Relaxed structures: ReAgF6

One point defect at a time was put into ReAgF6: F vacancy; F interstitial; Ag interstitial. The perfect cell has 32 atoms. Its lattice was held, and the atoms relaxed.

ReAgF6 (R-3), spin-polarized, relaxed in PBEsol:
{"group": "R-3", "cell": {"a": 5.392, "c": 15.216}, "sites": [["Ag", "3a", 0, 0, 0], ["F", "18f", 0.0013, 0.7143, 0.5725], ["Re", "3b", 0, 0, 0.5]]}

A neutral F vacancy in ReAgF6 (R-3), 32-atom cell, spin-polarized, relaxed in PBEsol:
31
Lattice="5.3915 -3.1128 5.072 5.3915 3.1128 -5.072 0 6.2256 5.072" pbc="T T T"
Re 8.026 1.565 -2.486
F 4.282 1.323 -1.618
F 4.643 4.963 -1.458
F 7.246 2.919 -1.399
Ag 2.836 4.467 -0.018
Ag 7.877 4.687 0.102
Ag 5.42 0.375 0.255
F 4.2 2.63 1.052
F 3.342 6.389 1.205
F 8.885 -0.264 1.388
F 3.42 -0.245 1.447
F 0.78 1.763 1.372
F 9.252 3.142 1.381
F 6.499 7.786 1.461
F 5.981 4.606 1.553
F 6.387 1.962 1.924
Re 5.149 3.227 2.592
F 1.613 3.144 3.515
F 10.082 4.519 3.527
F 1.886 6.352 3.488
F 4.177 -1.537 3.686
F 7.421 -0.319 3.663
F 4.358 1.887 3.698
F 7.23 6.497 3.732
F 4.933 4.425 3.99
Ag 0.033 6.225 5.029
F 6.246 1.308 6.35
F 6.5 4.779 6.472
F 3.38 3.3 6.587
Re 5.43 0.032 7.518
Re 8.082 4.598 7.506

A neutral F interstitial in ReAgF6 (R-3), 32-atom cell, spin-polarized, relaxed in PBEsol:
33
Lattice="5.3915 -3.1128 5.072 5.3915 3.1128 -5.072 0 6.2256 5.072" pbc="T T T"
Ag 5.368 3.117 -4.919
Re 2.635 1.552 -2.428
Re 8.078 1.6 -2.354
Re 5.381 6.252 -2.421
F 7.461 3.135 -1.461
F 4.588 4.902 -1.361
F 4.165 1.517 -1.324
Ag 2.68 4.656 0.092
F 6.325 3.802 1.049
F 3.429 -0.409 1.375
F 5.931 1.604 1.484
F 0.774 1.816 1.539
F 9.269 3.155 1.512
F 3.391 6.472 1.503
F 8.827 -0.215 1.573
F 3.774 3.255 1.647
F 6.48 7.791 1.696
Re 5.425 3.088 2.572
F 5.54 4.989 2.794
F 4.742 1.501 3.408
F 7.047 2.932 3.544
F 4.291 -1.488 3.727
F 1.855 6.425 3.727
F 7.273 -0.252 3.781
F 1.498 3.155 3.782
F 9.99 4.459 3.768
F 7.349 6.742 4.073
F 4.527 3.589 4.237
Ag 5.269 5.959 4.979
Ag 2.978 1.708 5.055
F 6.161 1.372 6.638
F 6.486 4.673 6.625
F 3.3 3.17 6.896

A neutral Ag interstitial in ReAgF6 (R-3), 32-atom cell, spin-polarized, relaxed in PBEsol:
{"group": "R3", "cell": {"a": 10.783, "c": 15.216}, "sites": [["Ag", "3a", 0, 0, 0.0023], ["Ag", "3a", 0, 0, 0.6969], ["Ag", "9b", 0.0021, 0.523, 0.9972], ["F", "9b", 0.0023, 0.1906, 0.7706], ["F", "9b", 0.0023, 0.6274, 0.4285], ["F", "9b", 0.0081, 0.8617, 0.5626], ["F", "9b", 0.0179, 0.3488, 0.9114], ["F", "9b", 0.0429, 0.8408, 0.912], ["F", "9b", 0.1474, 0.0054, 0.4145], ["F", "9b", 0.1561, 0.4805, 0.7606], ["F", "9b", 0.1765, 0.1512, 0.2376], ["Re", "3a", 0, 0, 0.4854], ["Re", "9b", 0.1569, 0.3429, 0.8376]]}
